Relaxed structures from a DFT study of the reaction RuCp2 → C10H9Ru* + H* (dissociative adsorption) on Ir(111), with a quarter layer of O in fcc hollows (2×2)

They can include metastable forms and reference structures, such as a clean host or a free molecule. Learned potentials proposed many of the starting structures, and made any amorphous part.

A slab (C10H10Ir64O4Ru), relaxed in r2SCAN+rVV10 with the first 32 atoms held:
89
Lattice="10.8437 0 0 -5.4218 9.3909 0 0 0 27.5" pbc="T T F"
Ir 0 1.565 6
Ir 2.711 1.565 6
Ir 5.422 1.565 6
Ir 8.133 1.565 6
Ir -1.355 3.913 6
Ir 1.355 3.913 6
Ir 4.066 3.913 6
Ir 6.777 3.913 6
Ir -2.711 6.261 6
Ir 0 6.261 6
Ir 2.711 6.261 6
Ir 5.422 6.261 6
Ir -4.066 8.608 6
Ir -1.355 8.608 6
Ir 1.355 8.608 6
Ir 4.066 8.608 6
Ir 1.355 0.783 8.213
Ir 4.066 0.783 8.213
Ir 6.777 0.783 8.213
Ir 9.488 0.783 8.213
Ir 0 3.13 8.213
Ir 2.711 3.13 8.213
Ir 5.422 3.13 8.213
Ir 8.133 3.13 8.213
Ir -1.356 5.478 8.213
Ir 1.355 5.478 8.213
Ir 4.066 5.478 8.213
Ir 6.777 5.478 8.213
Ir -2.711 7.826 8.213
Ir 0 7.826 8.213
Ir 2.711 7.826 8.213
Ir 5.422 7.826 8.213
Ir 2.708 0.002 10.379
Ir 5.425 0 10.38
Ir -1.356 2.351 10.379
Ir 1.357 2.352 10.404
Ir 4.067 2.357 10.397
Ir 6.77 2.352 10.406
Ir -2.709 4.693 10.379
Ir -0.001 4.694 10.38
Ir 2.72 4.69 10.403
Ir 5.414 4.691 10.396
Ir -1.358 7.045 10.406
Ir 1.356 7.045 10.381
Ir 4.063 7.04 10.404
Ir 6.775 7.045 10.379
Ir -5.419 9.389 10.381
Ir 2.708 9.39 10.378
Ir 0.049 1.592 12.638
Ir 2.652 1.583 12.612
Ir 5.485 1.587 12.629
Ir 8.089 1.59 12.628
Ir 1.341 3.849 12.627
Ir 6.79 3.849 12.626
Ir -1.355 3.911 12.562
Ir -2.651 6.292 12.639
Ir -0.055 6.292 12.639
Ir 2.759 6.306 12.628
Ir 5.377 6.303 12.613
Ir -1.353 8.54 12.639
Ir -4.062 8.606 12.56
Ir 1.357 8.61 12.562
Ir 4.068 8.553 12.638
Ir 4.059 3.919 12.707
O 4.07 0.773 13.853
O 9.491 0.781 13.866
O 1.355 5.478 13.852
O 6.787 5.479 13.853
H 5.05 3.339 14.763
C 3.947 3.982 14.805
H 2.693 2.174 15.348
H 7.543 2.426 15.32
H 4.916 5.95 15.377
C 3.097 3.127 15.651
C 4.275 5.131 15.667
H 5.865 0.531 16.224
C 7.051 2.43 16.285
Ru 5.051 3.311 16.574
C 6.146 1.427 16.757
C 2.917 3.743 16.908
C 3.641 4.975 16.917
H 7.74 4.356 17.173
C 7.148 3.458 17.261
H 2.339 3.341 17.726
H 3.706 5.665 17.744
C 5.688 1.839 18.044
C 6.3 3.097 18.352
H 4.994 1.301 18.672
H 6.144 3.674 19.25

A slab (C10H10Ir64O4Ru), relaxed in r2SCAN+rVV10 with the first 32 atoms held:
89
Lattice="10.8437 0 0 -5.4218 9.3909 0 0 0 27.5" pbc="T T F"
Ir 0 1.565 6
Ir 2.711 1.565 6
Ir 5.422 1.565 6
Ir 8.133 1.565 6
Ir -1.355 3.913 6
Ir 1.355 3.913 6
Ir 4.066 3.913 6
Ir 6.777 3.913 6
Ir -2.711 6.261 6
Ir 0 6.261 6
Ir 2.711 6.261 6
Ir 5.422 6.261 6
Ir -4.066 8.608 6
Ir -1.355 8.608 6
Ir 1.355 8.608 6
Ir 4.066 8.608 6
Ir 1.355 0.783 8.213
Ir 4.066 0.783 8.213
Ir 6.777 0.783 8.213
Ir 9.488 0.783 8.213
Ir 0 3.13 8.213
Ir 2.711 3.13 8.213
Ir 5.422 3.13 8.213
Ir 8.133 3.13 8.213
Ir -1.356 5.478 8.213
Ir 1.355 5.478 8.213
Ir 4.066 5.478 8.213
Ir 6.777 5.478 8.213
Ir -2.711 7.826 8.213
Ir 0 7.826 8.213
Ir 2.711 7.826 8.213
Ir 5.422 7.826 8.213
Ir 2.708 -0.001 10.381
Ir 8.13 -0.001 10.381
Ir -1.356 2.349 10.382
Ir 1.353 2.349 10.401
Ir 6.775 2.349 10.401
Ir 4.065 2.351 10.382
Ir -2.708 4.693 10.381
Ir -0.002 4.694 10.38
Ir 2.715 4.694 10.381
Ir 5.418 4.695 10.381
Ir -4.067 7.046 10.382
Ir -1.358 7.044 10.399
Ir 1.355 7.046 10.382
Ir 4.063 7.045 10.401
Ir -5.419 9.389 10.382
Ir 0.003 9.39 10.381
Ir 0.066 1.598 12.641
Ir 2.652 1.598 12.637
Ir 5.486 1.597 12.641
Ir 8.072 1.599 12.637
Ir 1.362 3.841 12.635
Ir 6.779 3.841 12.634
Ir -1.351 3.909 12.562
Ir 4.071 3.91 12.562
Ir -2.645 6.291 12.637
Ir -0.058 6.293 12.632
Ir 2.775 6.294 12.64
Ir 5.36 6.296 12.636
Ir -1.353 8.537 12.634
Ir 4.069 8.537 12.641
Ir -4.062 8.605 12.563
Ir 1.359 8.605 12.562
O 4.069 0.781 13.834
O 9.491 0.784 13.834
O 1.359 5.477 13.837
O 6.775 5.48 13.833
H -0.299 4.066 15.16
H 7.854 3.956 15.435
H -2.975 7.615 15.391
H -0.279 7.727 15.357
C -0.847 4.023 16.092
C -2.266 3.963 16.237
C -0.901 7.675 16.239
C -2.328 7.616 16.257
Ru -1.527 5.796 17.166
C -0.266 4.031 17.395
C 8.28 3.933 17.633
H 0.789 4.075 17.616
C -2.75 7.548 17.619
C -0.44 7.643 17.589
H 0.591 7.67 17.905
H -3.771 7.492 17.963
H 7.293 3.89 18.067
C -1.328 3.974 18.349
C -1.583 7.564 18.443
H -1.217 3.97 19.422
H -1.567 7.52 19.521

A slab (C10H10Ir64O4Ru), relaxed in r2SCAN+rVV10 with the first 32 atoms held:
89
Lattice="10.8437 0 0 -5.4218 9.3909 0 0 0 27.5" pbc="T T F"
Ir 0 1.565 6
Ir 2.711 1.565 6
Ir 5.422 1.565 6
Ir 8.133 1.565 6
Ir -1.355 3.913 6
Ir 1.355 3.913 6
Ir 4.066 3.913 6
Ir 6.777 3.913 6
Ir -2.711 6.261 6
Ir 0 6.261 6
Ir 2.711 6.261 6
Ir 5.422 6.261 6
Ir -4.066 8.608 6
Ir -1.355 8.608 6
Ir 1.355 8.608 6
Ir 4.066 8.608 6
Ir 1.355 0.783 8.213
Ir 4.066 0.783 8.213
Ir 6.777 0.783 8.213
Ir 9.488 0.783 8.213
Ir 0 3.13 8.213
Ir 2.711 3.13 8.213
Ir 5.422 3.13 8.213
Ir 8.133 3.13 8.213
Ir -1.356 5.478 8.213
Ir 1.355 5.478 8.213
Ir 4.066 5.478 8.213
Ir 6.777 5.478 8.213
Ir -2.711 7.826 8.213
Ir 0 7.826 8.213
Ir 2.711 7.826 8.213
Ir 5.422 7.826 8.213
Ir 8.129 -0.001 10.381
Ir 1.353 2.349 10.399
Ir 6.775 2.349 10.401
Ir -1.357 2.351 10.38
Ir 4.066 2.35 10.382
Ir -2.708 4.694 10.382
Ir -0.004 4.695 10.381
Ir 2.714 4.693 10.384
Ir 5.42 4.695 10.382
Ir -4.067 7.046 10.381
Ir -1.358 7.045 10.403
Ir 1.354 7.047 10.38
Ir 4.064 7.044 10.401
Ir -5.42 9.389 10.381
Ir -2.715 9.39 10.38
Ir 0.003 9.389 10.381
Ir 0.06 1.597 12.634
Ir 2.65 1.594 12.631
Ir 5.49 1.594 12.637
Ir 8.077 1.598 12.636
Ir 1.358 3.837 12.636
Ir 6.785 3.838 12.64
Ir -1.35 3.91 12.563
Ir 4.072 3.91 12.567
Ir -2.649 6.295 12.641
Ir -0.063 6.297 12.636
Ir 2.775 6.298 12.634
Ir 5.364 6.298 12.635
Ir -1.354 8.54 12.641
Ir 4.07 8.538 12.64
Ir -4.063 8.607 12.562
Ir 1.359 8.605 12.561
O 4.069 0.788 13.841
O 9.488 0.779 13.838
O 1.356 5.479 13.827
O 6.776 5.474 13.834
H 3.911 3.478 14.746
H 0.841 1.483 15.39
H -0.171 3.985 15.452
H 3.05 5.873 15.689
C 3.902 3.805 15.79
C 0.691 2.085 16.275
C 0.153 3.408 16.308
C 3.441 5.062 16.284
H 4.73 2.005 16.827
C 4.33 3.005 16.891
Ru 2.201 3.45 17.08
C 1.005 1.701 17.612
C 0.133 3.842 17.668
C 3.573 5.036 17.704
H 1.431 0.757 17.914
H -0.218 4.799 18.021
C 4.121 3.77 18.079
H 3.301 5.834 18.378
C 0.66 2.786 18.475
H 4.333 3.447 19.087
H 0.781 2.808 19.547

A slab (C10H10Ir64O4Ru), relaxed in r2SCAN+rVV10 with the first 32 atoms held:
89
Lattice="10.8437 0 0 -5.4218 9.3909 0 0 0 27.5" pbc="T T F"
Ir 0 1.565 6
Ir 2.711 1.565 6
Ir 5.422 1.565 6
Ir 8.133 1.565 6
Ir -1.356 3.913 6
Ir 1.356 3.913 6
Ir 4.066 3.913 6
Ir 6.777 3.913 6
Ir -2.711 6.261 6
Ir 0 6.261 6
Ir 2.711 6.261 6
Ir 5.422 6.261 6
Ir -4.066 8.608 6
Ir -1.356 8.608 6
Ir 1.356 8.608 6
Ir 4.066 8.608 6
Ir 1.356 0.783 8.214
Ir 4.066 0.783 8.214
Ir 6.777 0.783 8.214
Ir 9.488 0.783 8.214
Ir 0 3.13 8.214
Ir 2.711 3.13 8.214
Ir 5.422 3.13 8.214
Ir 8.133 3.13 8.214
Ir -1.356 5.478 8.214
Ir 1.356 5.478 8.214
Ir 4.066 5.478 8.214
Ir 6.777 5.478 8.214
Ir -2.711 7.826 8.214
Ir 0 7.826 8.214
Ir 2.711 7.826 8.214
Ir 5.422 7.826 8.214
Ir 1.353 2.349 10.406
Ir 4.067 2.35 10.381
Ir 6.774 2.345 10.405
Ir 9.485 2.349 10.38
Ir -2.709 4.694 10.382
Ir -0.003 4.697 10.379
Ir 2.714 4.695 10.379
Ir 5.418 4.695 10.379
Ir -4.068 7.046 10.379
Ir -1.355 7.048 10.405
Ir 4.059 7.047 10.406
Ir 1.355 7.053 10.397
Ir -5.42 9.389 10.379
Ir -2.712 9.389 10.381
Ir 0.009 9.386 10.403
Ir 2.702 9.387 10.397
Ir 0.061 1.598 12.639
Ir 2.656 1.597 12.639
Ir 5.47 1.61 12.628
Ir 8.087 1.608 12.614
Ir 1.358 3.844 12.639
Ir -1.352 3.911 12.56
Ir 4.067 3.914 12.563
Ir 6.778 3.858 12.639
Ir -2.663 6.288 12.638
Ir -0.06 6.279 12.613
Ir 2.773 6.283 12.627
Ir 5.376 6.287 12.632
Ir -1.371 8.545 12.628
Ir 4.078 8.544 12.626
Ir -4.067 8.607 12.562
Ir 1.346 8.614 12.709
O 4.065 0.783 13.853
O 9.498 0.785 13.851
O 1.358 5.468 13.851
O 6.778 5.478 13.866
H 2.354 8.026 14.747
C 1.238 8.675 14.804
H 7.635 1.249 15.37
H 0.005 6.858 15.36
H 5.109 7.886 15.499
H 3.709 5.586 15.579
C 7.003 0.427 15.666
C 0.411 7.811 15.661
C 4.52 7.538 16.337
C 3.772 6.311 16.378
Ru 2.389 7.997 16.54
C 6.398 0.259 16.93
C 0.256 8.416 16.927
C 3.121 6.238 17.64
C 4.327 8.215 17.57
H 6.481 0.943 17.761
H -0.301 8.004 17.755
H 4.746 9.172 17.838
H 2.472 5.443 17.972
C 3.454 7.419 18.373
H 3.095 7.672 19.359

A slab (C10H10Ir64O4Ru), relaxed in r2SCAN+rVV10 with the first 32 atoms held:
89
Lattice="10.8437 0 0 -5.4218 9.3909 0 0 0 27.5" pbc="T T F"
Ir 0 1.565 6
Ir 2.711 1.565 6
Ir 5.422 1.565 6
Ir 8.133 1.565 6
Ir -1.355 3.913 6
Ir 1.355 3.913 6
Ir 4.066 3.913 6
Ir 6.777 3.913 6
Ir -2.711 6.261 6
Ir 0 6.261 6
Ir 2.711 6.261 6
Ir 5.422 6.261 6
Ir -4.066 8.608 6
Ir -1.355 8.608 6
Ir 1.355 8.608 6
Ir 4.066 8.608 6
Ir 1.355 0.783 8.213
Ir 4.066 0.783 8.213
Ir 6.777 0.783 8.213
Ir 9.488 0.783 8.213
Ir 0 3.13 8.213
Ir 2.711 3.13 8.213
Ir 5.422 3.13 8.213
Ir 8.133 3.13 8.213
Ir -1.356 5.478 8.213
Ir 1.355 5.478 8.213
Ir 4.066 5.478 8.213
Ir 6.777 5.478 8.213
Ir -2.711 7.826 8.213
Ir 0 7.826 8.213
Ir 2.711 7.826 8.213
Ir 5.422 7.826 8.213
Ir 0.009 0.007 10.375
Ir 2.72 0.004 10.39
Ir 4.068 2.348 10.383
Ir 6.772 2.342 10.405
Ir 9.482 2.342 10.376
Ir 1.355 2.363 10.438
Ir -2.711 4.696 10.373
Ir -0.006 4.696 10.375
Ir 2.71 4.694 10.388
Ir 5.424 4.695 10.376
Ir -1.341 7.048 10.44
Ir -4.057 7.052 10.373
Ir 1.348 7.054 10.403
Ir 4.079 7.056 10.394
Ir 0.011 9.384 10.404
Ir 2.698 9.383 10.405
Ir -1.369 3.903 12.528
Ir 2.786 6.28 12.514
Ir 0.052 1.58 12.641
Ir 2.659 1.612 12.644
Ir 5.466 1.6 12.624
Ir 8.087 1.598 12.629
Ir 1.337 3.917 12.614
Ir 4.042 3.937 12.564
Ir 6.765 3.858 12.639
Ir -0.027 6.23 12.598
Ir -2.688 6.289 12.628
Ir 5.407 6.292 12.626
Ir -4.049 8.613 12.567
Ir 4.108 8.571 12.617
Ir -1.343 8.549 12.65
Ir 1.379 8.573 12.737
O 4.06 0.801 13.86
O 9.492 0.796 13.867
O 6.775 5.462 13.882
O 0.634 5.062 14.281
C 1.606 8.651 14.736
H 1.279 5.574 14.798
H -1.652 5.996 15.139
H 2.856 6.834 15.207
H 6.028 1.181 15.339
C 6.606 0.316 15.623
C 2.328 7.712 15.564
H -2.519 8.469 15.772
C -1.448 6.523 16.059
C -1.909 7.831 16.395
Ru 0.296 7.87 16.384
C 7.102 0.054 16.933
C 2.384 8.205 16.9
C -0.661 6.028 17.136
H -0.183 5.062 17.175
H 2.88 7.728 17.732
C -1.418 8.142 17.696
H 6.959 0.68 17.8
C -0.641 7.031 18.154
H -1.591 9.06 18.237
H -0.131 6.962 19.102

A slab (C10H10Ir64O4Ru), relaxed in r2SCAN+rVV10 with the first 32 atoms held:
89
Lattice="10.8437 0 0 -5.4218 9.3909 0 0 0 27.5" pbc="T T F"
Ir 0 1.565 6
Ir 2.711 1.565 6
Ir 5.422 1.565 6
Ir 8.133 1.565 6
Ir -1.355 3.913 6
Ir 1.355 3.913 6
Ir 4.066 3.913 6
Ir 6.777 3.913 6
Ir -2.711 6.261 6
Ir 0 6.261 6
Ir 2.711 6.261 6
Ir 5.422 6.261 6
Ir -4.066 8.608 6
Ir -1.355 8.608 6
Ir 1.355 8.608 6
Ir 4.066 8.608 6
Ir 1.355 0.783 8.213
Ir 4.066 0.783 8.213
Ir 6.777 0.783 8.213
Ir 9.488 0.783 8.213
Ir 0 3.13 8.213
Ir 2.711 3.13 8.213
Ir 5.422 3.13 8.213
Ir 8.133 3.13 8.213
Ir -1.356 5.478 8.213
Ir 1.355 5.478 8.213
Ir 4.066 5.478 8.213
Ir 6.777 5.478 8.213
Ir -2.711 7.826 8.213
Ir 0 7.826 8.213
Ir 2.711 7.826 8.213
Ir 5.422 7.826 8.213
Ir 4.069 2.344 10.378
Ir 6.772 2.343 10.408
Ir 9.482 2.344 10.381
Ir 1.352 2.361 10.43
Ir -0.005 4.699 10.375
Ir 2.715 4.698 10.379
Ir 5.42 4.694 10.379
Ir 8.133 4.693 10.382
Ir -1.347 7.043 10.431
Ir 4.05 7.043 10.428
Ir 6.775 7.044 10.376
Ir 1.354 7.061 10.391
Ir -2.712 9.386 10.376
Ir 0.012 9.385 10.406
Ir 2.703 9.389 10.4
Ir 5.419 9.386 10.381
Ir 0.055 1.58 12.639
Ir 2.669 1.574 12.638
Ir 5.465 1.606 12.638
Ir 8.089 1.602 12.622
Ir 1.359 3.84 12.573
Ir -1.339 3.914 12.558
Ir 4.054 3.916 12.557
Ir 6.778 3.859 12.642
Ir -2.674 6.281 12.64
Ir -0.042 6.273 12.575
Ir 2.746 6.282 12.581
Ir 5.384 6.28 12.629
Ir -4.072 8.6 12.563
Ir -1.388 8.57 12.621
Ir 4.071 8.554 12.643
Ir 1.341 8.594 12.736
O 4.064 0.794 13.874
O 9.509 0.789 13.859
O 6.776 5.472 13.876
O 1.351 5.545 14.035
C 1.14 8.649 14.758
H 1.467 6.008 14.927
H 3.954 5.545 15.089
H -0.485 7.142 15.198
H 7.969 0.88 15.416
C 0.198 7.896 15.566
C 7.192 0.178 15.67
C 3.735 6.005 16.043
H 5.1 7.773 16.046
Ru 2.192 7.562 16.42
C 4.355 7.18 16.555
H 2.192 4.638 16.919
C 0.227 8.376 16.905
C 6.623 0.022 16.968
C 2.799 5.525 17.011
H -0.381 8.016 17.721
H 6.898 0.584 17.848
C 3.817 7.42 17.856
C 2.854 6.399 18.138
H 4.078 8.239 18.507
H 2.272 6.309 19.041

A slab (C10H10Ir64O4Ru), relaxed in r2SCAN+rVV10 with the first 32 atoms held:
89
Lattice="10.8437 0 0 -5.4218 9.3909 0 0 0 27.5" pbc="T T F"
Ir 0 1.565 6
Ir 2.711 1.565 6
Ir 5.422 1.565 6
Ir 8.133 1.565 6
Ir -1.355 3.913 6
Ir 1.355 3.913 6
Ir 4.066 3.913 6
Ir 6.777 3.913 6
Ir -2.711 6.261 6
Ir 0 6.261 6
Ir 2.711 6.261 6
Ir 5.422 6.261 6
Ir -4.066 8.608 6
Ir -1.355 8.608 6
Ir 1.355 8.608 6
Ir 4.066 8.608 6
Ir 1.355 0.783 8.213
Ir 4.066 0.783 8.213
Ir 6.777 0.783 8.213
Ir 9.488 0.783 8.213
Ir 0 3.13 8.213
Ir 2.711 3.13 8.213
Ir 5.422 3.13 8.213
Ir 8.133 3.13 8.213
Ir -1.356 5.478 8.213
Ir 1.355 5.478 8.213
Ir 4.066 5.478 8.213
Ir 6.777 5.478 8.213
Ir -2.711 7.826 8.213
Ir 0 7.826 8.213
Ir 2.711 7.826 8.213
Ir 5.422 7.826 8.213
Ir 4.068 2.345 10.379
Ir 6.775 2.344 10.408
Ir 9.482 2.344 10.38
Ir 1.352 2.361 10.43
Ir -2.709 4.693 10.381
Ir -0.004 4.699 10.378
Ir 2.716 4.697 10.376
Ir 5.422 4.694 10.38
Ir -4.066 7.044 10.376
Ir -1.346 7.045 10.428
Ir 4.051 7.042 10.43
Ir 1.355 7.06 10.391
Ir -2.709 9.387 10.379
Ir 0.009 9.387 10.402
Ir 2.699 9.387 10.405
Ir 5.421 9.386 10.378
Ir 0.047 1.577 12.644
Ir 2.661 1.58 12.635
Ir 5.468 1.6 12.624
Ir 8.092 1.607 12.636
Ir 1.356 3.84 12.576
Ir -1.338 3.917 12.557
Ir 4.056 3.913 12.558
Ir 6.779 3.859 12.642
Ir -2.671 6.281 12.633
Ir -0.036 6.284 12.578
Ir 2.754 6.271 12.575
Ir 5.388 6.281 12.634
Ir -4.055 8.601 12.562
Ir -1.356 8.558 12.643
Ir 4.102 8.566 12.622
Ir 1.376 8.593 12.736
O 4.05 0.791 13.863
O 9.495 0.792 13.87
O 6.78 5.472 13.876
O 1.361 5.539 14.032
C 1.577 8.645 14.759
H 1.24 5.996 14.927
H -1.241 5.527 15.084
H 3.186 7.121 15.199
H 5.609 0.89 15.416
C 2.508 7.88 15.567
C 6.376 0.178 15.671
C -1.039 6.006 16.032
H -2.393 7.782 15.967
Ru 0.505 7.566 16.412
C -1.664 7.195 16.506
C 2.478 8.353 16.908
C 6.937 0.011 16.971
H 0.475 4.649 16.971
C -0.129 5.542 17.031
H 3.079 7.984 17.725
C -1.155 7.458 17.813
H 6.664 0.572 17.852
C -0.205 6.439 18.137
H -1.426 8.292 18.442
H 0.356 6.363 19.056

A slab (C10H10Ir64O4Ru), relaxed in r2SCAN+rVV10 with the first 32 atoms held:
89
Lattice="10.8437 0 0 -5.4218 9.3909 0 0 0 27.5" pbc="T T F"
Ir 0 1.565 6
Ir 2.711 1.565 6
Ir 5.422 1.565 6
Ir 8.133 1.565 6
Ir -1.356 3.913 6
Ir 1.356 3.913 6
Ir 4.066 3.913 6
Ir 6.777 3.913 6
Ir -2.711 6.261 6
Ir 0 6.261 6
Ir 2.711 6.261 6
Ir 5.422 6.261 6
Ir -4.066 8.608 6
Ir -1.356 8.608 6
Ir 1.356 8.608 6
Ir 4.066 8.608 6
Ir 1.356 0.783 8.214
Ir 4.066 0.783 8.214
Ir 6.777 0.783 8.214
Ir 9.488 0.783 8.214
Ir 0 3.13 8.214
Ir 2.711 3.13 8.214
Ir 5.422 3.13 8.214
Ir 8.133 3.13 8.214
Ir -1.356 5.478 8.214
Ir 1.356 5.478 8.214
Ir 4.066 5.478 8.214
Ir 6.777 5.478 8.214
Ir -2.711 7.826 8.214
Ir 0 7.826 8.214
Ir 2.711 7.826 8.214
Ir 5.422 7.826 8.214
Ir 0.006 0.006 10.377
Ir 2.718 0.003 10.383
Ir 4.068 2.347 10.382
Ir 6.77 2.342 10.407
Ir 9.483 2.342 10.377
Ir 1.356 2.361 10.434
Ir -0.005 4.694 10.367
Ir 2.71 4.7 10.404
Ir 5.421 4.695 10.374
Ir 8.131 4.694 10.375
Ir -1.346 7.046 10.437
Ir -4.06 7.051 10.369
Ir 1.349 7.058 10.414
Ir 4.073 7.052 10.407
Ir 0.014 9.383 10.409
Ir 2.705 9.386 10.397
Ir -1.374 3.897 12.526
Ir 0.065 1.586 12.633
Ir 2.668 1.604 12.64
Ir 5.467 1.601 12.643
Ir 8.076 1.59 12.622
Ir 1.333 3.912 12.611
Ir 4.048 3.931 12.559
Ir 6.762 3.86 12.64
Ir -0.035 6.209 12.581
Ir -2.689 6.29 12.636
Ir 2.773 6.301 12.561
Ir 5.409 6.287 12.61
Ir -4.061 8.611 12.564
Ir -1.372 8.562 12.626
Ir 4.089 8.569 12.628
Ir 1.342 8.572 12.732
O 4.067 0.795 13.871
O 9.515 0.81 13.851
O 6.777 5.464 13.887
O 0.612 5.024 14.266
C 1.235 8.531 14.748
H 1.296 5.533 14.762
H 3.623 4.763 14.935
H -0.432 7.077 15.19
H 8.228 0.596 15.424
H 5.219 6.858 15.51
C 0.319 7.757 15.56
C 2.012 9.307 15.679
C 3.58 5.365 15.835
C 4.443 6.462 16.148
Ru 2.353 7.205 16.214
C 2.704 5.148 16.936
C 0.499 8.092 16.928
H 1.944 4.383 17
C 1.55 9.054 17.001
C 4.117 6.905 17.458
H -0.059 7.687 17.757
H 7.361 0.115 17.902
C 3.037 6.101 17.945
H 4.591 7.719 17.986
H 2.558 6.198 18.907
